Relaxed point defects in ThAl2Fe3 (P6/mmm)

Each is one defect in a periodic cell, named by the atoms that it adds and removes. Nearby atoms may have rearranged, and its site needn't be the most stable one. Unless it was free, the lattice is the bulk crystal's, which may come from another functional.

One Th vacancy (Al16Fe24Th7, net moment 2.3 μB), relaxed in r2SCAN:
47
Lattice="-2.6388 4.5705 -8.171 -2.6388 4.5705 8.171 10.5552 0 0" pbc="T T T"
Th -2.643 4.576 -6.145
Fe 0.162 4.587 -6.148
Fe 5.107 4.565 -6.148
Al -0.183 3.17 -4.103
Al 5.454 3.156 -4.068
Th 2.635 4.576 -4.123
Al -0.184 5.995 -4.068
Al 5.453 5.981 -4.103
Fe 1.321 2.333 -2.151
Fe 3.949 6.818 -2.151
Fe -1.324 2.291 -2.062
Fe 3.954 2.29 -2.061
Fe -3.962 6.86 -2.062
Fe 1.316 6.861 -2.061
Fe 6.586 2.249 -1.975
Fe 0.035 4.561 -1.975
Fe 5.235 4.59 -1.975
Fe -1.317 6.902 -1.975
Al 2.452 1.423 -0.058
Al 2.817 7.728 -0.058
Th 5.274 0.005 -0.005
Al 8.095 1.408 -0.023
Al 0.009 2.834 -0.023
Al 5.265 3.047 0.015
Th -2.643 4.576 -0.015
Th 2.635 4.576 -0.005
Al 0.005 6.104 0.015
Al 5.261 6.317 -0.023
Al -2.825 7.743 -0.023
Fe 3.917 2.269 2.023
Fe 6.629 2.27 2.023
Fe -1.412 2.444 2.021
Fe 1.408 2.429 2.023
Fe -0.004 4.534 2.023
Fe 5.274 4.617 2.023
Fe -3.874 6.708 2.021
Fe 3.862 6.722 2.023
Fe -1.359 6.882 2.023
Fe 1.353 6.883 2.023
Al 5.265 3.047 4.031
Th 2.635 4.576 4.048
Al 0.005 6.104 4.031
Al 0.008 2.838 4.068
Th -2.643 4.576 4.07
Al 5.261 6.314 4.068
Fe 0.036 4.559 6.02
Fe 5.234 4.593 6.02

One Fe vacancy (Al16Fe23Th8, net moment 1.9 μB), relaxed in r2SCAN:
47
Lattice="-2.6388 4.5705 -8.171 -2.6388 4.5705 8.171 10.5552 0 0" pbc="T T T"
Fe 5.278 4.571 -6.128
Al -0.003 3.042 -4.142
Al 5.28 3.045 -4.087
Al 0.003 6.099 -4.142
Al 5.275 6.096 -4.087
Th 2.663 4.564 -3.997
Th 7.892 4.577 -3.997
Fe 0 4.571 -2.116
Fe -1.314 2.281 -2.048
Fe 1.319 2.285 -2.043
Fe 3.953 2.29 -2.037
Fe 6.597 2.285 -2.043
Fe 5.278 4.571 -2.05
Fe -3.953 6.851 -2.037
Fe -1.319 6.856 -2.043
Fe 1.314 6.86 -2.048
Fe 3.958 6.856 -2.043
Al 7.914 1.525 0.002
Al 5.281 3.042 -0.006
Al -0.003 3.064 -0.019
Th 2.645 4.572 0.017
Th 7.911 4.569 0.017
Al 0.003 6.077 -0.019
Al 5.275 6.099 -0.006
Al 2.641 7.616 0.002
Al 2.642 1.529 0.056
Al -2.642 7.612 0.056
Fe -1.306 2.276 2.043
Fe 6.586 2.269 2.043
Fe 1.34 2.433 2.043
Fe 3.938 2.425 2.043
Fe 0 4.571 2.043
Fe 5.278 4.571 2.043
Fe -1.34 6.708 2.043
Fe 6.617 6.716 2.043
Fe 1.306 6.865 2.043
Fe 3.969 6.872 2.043
Al 5.281 3.042 4.092
Al -0.003 3.064 4.105
Th 2.645 4.572 4.069
Th 7.911 4.569 4.069
Al 0.003 6.077 4.105
Al 5.275 6.099 4.092
Fe 5.278 4.571 6.135
Fe 0 4.571 6.202
Th 2.663 4.564 8.082
Th 7.892 4.577 8.082

One Al vacancy (Al15Fe24Th8), relaxed in r2SCAN:
47
Lattice="-2.6388 4.5705 -8.171 -2.6388 4.5705 8.171 10.5552 0 0" pbc="T T T"
Fe 0.012 4.563 -6.108
Fe 5.266 4.567 -6.123
Al 5.28 3.049 -4.085
Th -2.636 4.572 -4.083
Al -0.002 6.093 -4.086
Al 5.278 6.094 -4.094
Al -0.001 3.046 -4.047
Th 2.637 4.569 -4.045
Fe -3.958 6.856 -2.061
Fe -1.32 6.87 -2.062
Fe -1.319 2.286 -2.005
Fe 1.316 2.282 -2.002
Fe 3.967 2.271 -2.047
Fe 6.588 2.276 -2.047
Fe -0.005 4.569 -2.002
Fe 5.282 4.576 -2.046
Fe 1.311 6.87 -2.047
Fe 3.965 6.856 -2.046
Th 5.278 0 0
Th -0.002 0.151 0
Al 2.696 1.482 0
Al 7.857 1.489 0
Al 5.279 3.08 0
Th -2.509 4.493 0
Th 2.508 4.495 0
Al 5.283 6.097 0
Al -0.007 6.164 0
Al -2.668 7.601 0
Al 2.668 7.602 0
Fe -1.318 2.286 2.005
Fe 1.316 2.282 2.002
Fe 3.967 2.271 2.047
Fe 6.588 2.276 2.048
Fe -0.005 4.569 2.002
Fe 5.282 4.576 2.046
Fe 1.312 6.87 2.047
Fe 3.965 6.856 2.046
Fe -3.958 6.856 2.062
Fe -1.32 6.87 2.063
Al -0.001 3.046 4.047
Th 2.637 4.569 4.047
Al 5.28 3.049 4.086
Th -2.636 4.572 4.088
Al -0.002 6.093 4.085
Al 5.278 6.094 4.094
Fe 0.012 4.563 6.109
Fe 5.265 4.567 6.124
